Relaxed structures from a DFT study of interstitial Cl in amorphous InGaZnO4 of low density (5.53 g/cm³)

They can include metastable forms and reference structures, such as a clean host or a free molecule. Learned potentials proposed many of the starting structures, and made any amorphous part.

A periodic cell (ClGa24In24O96Zn24, charge -1), relaxed in r2SCAN:
169
Lattice="13.1141 0 0 0 13.1141 0 0 0 13.1141" pbc="T T T"
In 5.666 0.965 0.001
Zn 6.387 7.568 0.034
Ga 7.281 3.48 0.075
In 9.352 6.375 0.327
O 5.514 3.071 0.427
O 11.413 6.056 0.424
O 11.805 9.85 0.47
O 11.954 0.388 0.57
O 7.887 1.73 0.594
O 3.522 5.358 0.651
Zn 0.619 10.072 0.699
O 2.086 2.285 0.809
Zn 1.919 4.195 0.9
O 6.101 12.313 1.002
O 8.172 4.709 1.132
O 3.759 8.281 1.097
O 6.513 9.29 1.087
Ga 4.715 9.906 1.168
In 7.735 11.068 1.198
O 2.224 12.295 1.422
O 6.087 6.512 1.693
Ga 4.263 6.665 1.733
Ga 2.568 0.918 1.911
O 9.732 0.429 2.005
Zn 12.291 5.81 2.15
O 9.29 7.571 2.106
In 10.749 9.147 2.119
O 4.398 1.099 2.176
Zn 4.682 3.103 2.172
Ga 11.553 0.603 2.348
O 9.378 10.609 2.333
Ga 8.333 1.54 2.384
O 0.809 4.642 2.471
O 1.219 9.784 2.517
O 12.309 7.729 2.556
O 4.253 10.768 2.761
O 11.726 2.371 2.872
In 7.286 7.767 2.938
Ga 2.414 11.138 2.854
Ga 7.571 4.559 2.951
In 5.444 12.643 3.063
Zn 0.445 2.774 3.322
O 8.813 3.096 3.273
O 3.292 6.53 3.308
O 1.576 1.273 3.382
O 6.01 3.78 3.417
O 6.949 11.216 3.385
O 7.071 0.895 3.529
O 3.276 3.687 3.534
O 11.202 5.065 3.606
Zn 9.939 6.501 3.649
Ga 2.168 5.123 3.654
Ga 0.091 8.894 3.674
O 12.279 12.744 3.668
Ga 10.544 3.386 3.822
O 5.422 8.214 3.848
O 8.045 6.003 3.939
O 11.635 9.873 4.051
Zn 8.72 10.824 4.149
O 7.951 9.01 4.549
O 2.045 11.641 4.554
Ga 4.344 7.088 4.728
In 5.881 10.017 4.706
Ga 11.474 11.543 4.802
In 0.882 0.206 5.045
In 4.671 3.677 5.122
Ga 6.736 1.474 5.207
O 1.582 5.505 5.342
O 0.389 8.231 5.332
O 4.883 1.626 5.361
O 0.239 2.208 5.432
O 10.5 7.089 5.417
O 4.971 11.85 5.357
O 9.758 11.862 5.365
O 10.435 3.327 5.687
O 4.954 5.661 5.707
O 3.314 8.104 5.827
Zn 8.792 7.895 5.866
Ga 1.698 7.242 6.098
Zn 3.099 11.639 6.114
O 7.039 3.053 6.155
Zn 1.292 3.718 6.234
O 12.636 12.06 6.162
In 11.052 5.312 6.396
Zn 11.789 8.275 6.41
O 7.33 0.368 6.56
Zn 3.599 1.311 6.816
O 3.068 3.261 6.818
O 5.907 9.641 6.785
O 2.101 0.151 6.956
In 11.954 2.162 6.977
O 12.687 4.152 7.145
In 8.811 3.02 7.214
O 7.589 7.002 7.249
O 9.406 9.068 7.297
In 5.864 11.977 7.315
In 9.132 12.582 7.28
Zn 4.251 8.834 7.388
O 10.088 1.425 7.632
In 5.821 5.868 7.559
O 11.907 6.72 7.734
O 3.534 10.61 7.684
Zn 6.155 2.049 7.822
O 9.503 4.865 7.789
O 12.117 9.503 7.814
Ga 12.535 11.274 7.802
O 1.61 7.047 7.879
In 7.5 9.168 8.039
O 7.673 11.259 8.073
O 4.96 0.578 8.181
Zn 0.307 5.633 8.229
O 5.329 3.907 8.296
O 10.837 11.855 8.418
O 4.624 7.316 8.61
O 12.594 1.127 8.677
Ga 8.63 6.205 8.654
Zn 10.395 9.878 8.731
In 3.334 3.752 8.932
O 7.568 2.712 9.008
O 0.772 11.421 9.047
In 1.398 0.455 9.221
Ga 2.605 10.844 9.216
O 1.502 4.598 9.313
Zn 2.739 7.458 9.309
O 6.978 5.686 9.438
Zn 11.672 7.545 9.455
O 8.666 0.1 9.565
In 10.805 0.502 9.717
O 2.908 1.926 9.785
O 9.727 7.124 9.753
O 7.198 8.484 9.94
Ga 6.397 4.017 10.045
Zn 4.598 0.397 10.227
Zn 5.846 7.232 10.245
O 2.412 9.261 10.168
Zn 7.986 11.525 10.175
O 2.965 12.337 10.154
O 9.262 10.014 10.338
Cl 5.751 11.154 10.395
Ga 8.006 1.649 10.54
O 4.609 4.36 10.734
O 11.971 9.124 10.681
O 12.695 6.361 10.775
Ga 1.085 5.387 10.925
Zn 0.583 9.912 10.865
Ga 8.749 8.165 10.964
O 6.315 1.064 11.091
O 2.565 6.574 11.082
O 0.698 0.927 11.258
O 9.774 1.667 11.29
O 7.555 3.532 11.404
O 11.363 12.335 11.363
In 2.313 2.092 11.85
O 4.901 7.167 11.904
In 10.576 10.414 11.948
Ga 3.897 5.508 11.957
O 1.779 4.161 12.071
O 7.837 6.908 12.115
O 3.785 0.614 12.246
In 3.03 8.487 12.202
O 0.917 11.33 12.274
Ga 12.927 12.822 12.266
In 12.159 7.693 12.403
O 10.003 8.293 12.412
Zn 2.867 12.002 12.402
O 0.978 8.541 12.609
O 3.83 10.374 12.735
O 8.914 11.663 12.651
In 9.855 0.417 12.939

A periodic cell (ClGa24In24O96Zn24, charge -1), relaxed in HSE06:
169
Lattice="13.1141 0 0 0 13.1141 0 0 0 13.1141" pbc="T T T"
Zn 6.395 7.604 0.025
Ga 7.33 3.45 0.085
In 9.342 6.384 0.338
O 11.393 6.074 0.39
O 5.586 2.994 0.48
O 11.782 9.876 0.476
O 11.932 0.408 0.565
O 7.997 1.735 0.587
O 3.543 5.343 0.609
Zn 0.593 10.064 0.709
O 2.191 2.289 0.807
Zn 1.925 4.189 0.877
O 6.166 12.374 1.021
O 8.169 4.71 1.143
O 3.738 8.261 1.083
O 6.492 9.325 1.059
Ga 4.691 9.878 1.168
In 7.737 11.064 1.187
O 2.212 12.307 1.419
Ga 4.267 6.648 1.702
O 6.088 6.551 1.682
Ga 2.56 0.916 1.938
O 9.736 0.39 2.036
Zn 12.29 5.813 2.107
O 9.281 7.566 2.114
In 10.74 9.138 2.102
Zn 4.713 3.028 2.213
O 4.372 1.059 2.257
O 9.343 10.56 2.327
Ga 11.549 0.595 2.353
Ga 8.354 1.519 2.393
O 0.823 4.646 2.455
O 12.304 7.734 2.53
O 1.219 9.792 2.525
O 4.246 10.778 2.733
Ga 2.412 11.149 2.847
O 11.7 2.355 2.901
Ga 7.577 4.539 2.962
In 7.291 7.75 2.961
In 5.466 12.624 3.055
Zn 0.412 2.792 3.313
O 8.807 3.078 3.289
O 3.328 6.494 3.287
O 1.522 1.285 3.365
O 6.008 3.786 3.444
O 6.941 11.204 3.407
O 7.061 0.912 3.521
O 11.171 5.057 3.507
O 3.273 3.672 3.554
Ga 2.177 5.114 3.639
Zn 9.935 6.49 3.666
Ga 0.081 8.888 3.656
O 12.286 12.736 3.662
Ga 10.534 3.4 3.834
O 8.037 5.993 3.937
O 5.435 8.225 3.858
O 11.633 9.871 4.025
Zn 8.727 10.804 4.144
O 2.074 11.693 4.532
O 7.95 8.991 4.567
Ga 4.361 7.074 4.706
In 5.901 10.008 4.736
Ga 11.49 11.534 4.79
In 0.879 0.214 5.041
In 4.648 3.695 5.13
Ga 6.769 1.525 5.191
O 1.59 5.499 5.322
O 0.39 8.211 5.304
O 4.929 1.679 5.434
O 10.499 7.051 5.443
O 4.978 11.837 5.381
O 9.777 11.839 5.36
O 0.234 2.204 5.457
O 10.448 3.381 5.699
O 4.962 5.663 5.712
O 3.319 8.077 5.79
Zn 8.794 7.877 5.891
Ga 1.706 7.237 6.074
Zn 3.092 11.637 6.121
O 12.655 12.042 6.146
O 7.098 3.072 6.165
Zn 1.293 3.723 6.231
Zn 11.821 8.252 6.414
O 7.379 0.388 6.512
In 11.037 5.315 6.476
Zn 3.592 1.32 6.838
O 3.063 3.269 6.839
O 5.89 9.649 6.805
O 2.101 0.158 6.95
In 11.973 2.18 7.003
In 8.833 3.029 7.242
O 12.695 4.16 7.171
In 9.163 12.603 7.249
O 7.569 6.989 7.268
O 9.376 9.037 7.332
In 5.93 12.05 7.266
Zn 4.226 8.822 7.365
O 10.109 1.441 7.606
In 5.804 5.876 7.569
O 3.384 10.517 7.646
Zn 6.148 2.102 7.789
O 9.495 4.867 7.846
O 11.919 6.723 7.753
O 12.094 9.516 7.795
Ga 12.532 11.274 7.789
O 1.619 7.062 7.853
In 7.479 9.186 8.039
O 7.696 11.276 8.023
O 4.992 0.593 8.172
Zn 0.333 5.647 8.235
O 5.318 3.93 8.307
O 10.838 11.872 8.396
O 4.602 7.311 8.608
O 12.592 1.138 8.698
Ga 8.603 6.215 8.679
Zn 10.382 9.896 8.719
In 3.336 3.739 8.946
O 7.559 2.723 9.011
O 0.738 11.428 9.059
In 1.387 0.446 9.237
Ga 2.559 10.822 9.204
O 1.549 4.644 9.323
Zn 2.711 7.45 9.32
O 8.681 0.116 9.529
O 6.957 5.695 9.456
Zn 11.652 7.523 9.477
In 10.81 0.49 9.721
O 2.885 1.929 9.79
O 9.713 7.122 9.77
O 7.21 8.498 9.934
Ga 6.401 4.025 10.055
Zn 7.991 11.542 10.124
O 2.956 12.324 10.109
Zn 4.603 0.36 10.209
Zn 5.837 7.271 10.219
O 2.38 9.254 10.186
O 9.26 10.034 10.342
Cl 5.749 11.147 10.327
Ga 8.016 1.649 10.523
O 11.954 9.123 10.686
O 4.613 4.35 10.752
O 12.708 6.366 10.776
Ga 1.08 5.372 10.946
Zn 0.557 9.925 10.88
Ga 8.754 8.181 10.97
O 6.347 1.024 11.084
O 2.561 6.563 11.112
O 0.713 0.904 11.276
O 9.778 1.645 11.276
O 7.546 3.515 11.409
O 11.37 12.325 11.351
In 2.31 2.077 11.854
Ga 3.948 5.554 11.936
O 4.907 7.205 11.888
In 10.565 10.428 11.954
O 1.644 4.098 12.083
O 7.851 6.93 12.128
O 3.801 0.596 12.216
In 2.994 8.495 12.205
O 0.902 11.334 12.289
Ga 12.909 12.822 12.273
In 12.142 7.7 12.385
O 9.998 8.319 12.42
Zn 2.853 11.999 12.427
O 0.952 8.535 12.621
O 3.819 10.362 12.736
O 8.935 11.68 12.677
In 9.837 0.441 12.958
In 5.677 0.947 13.073
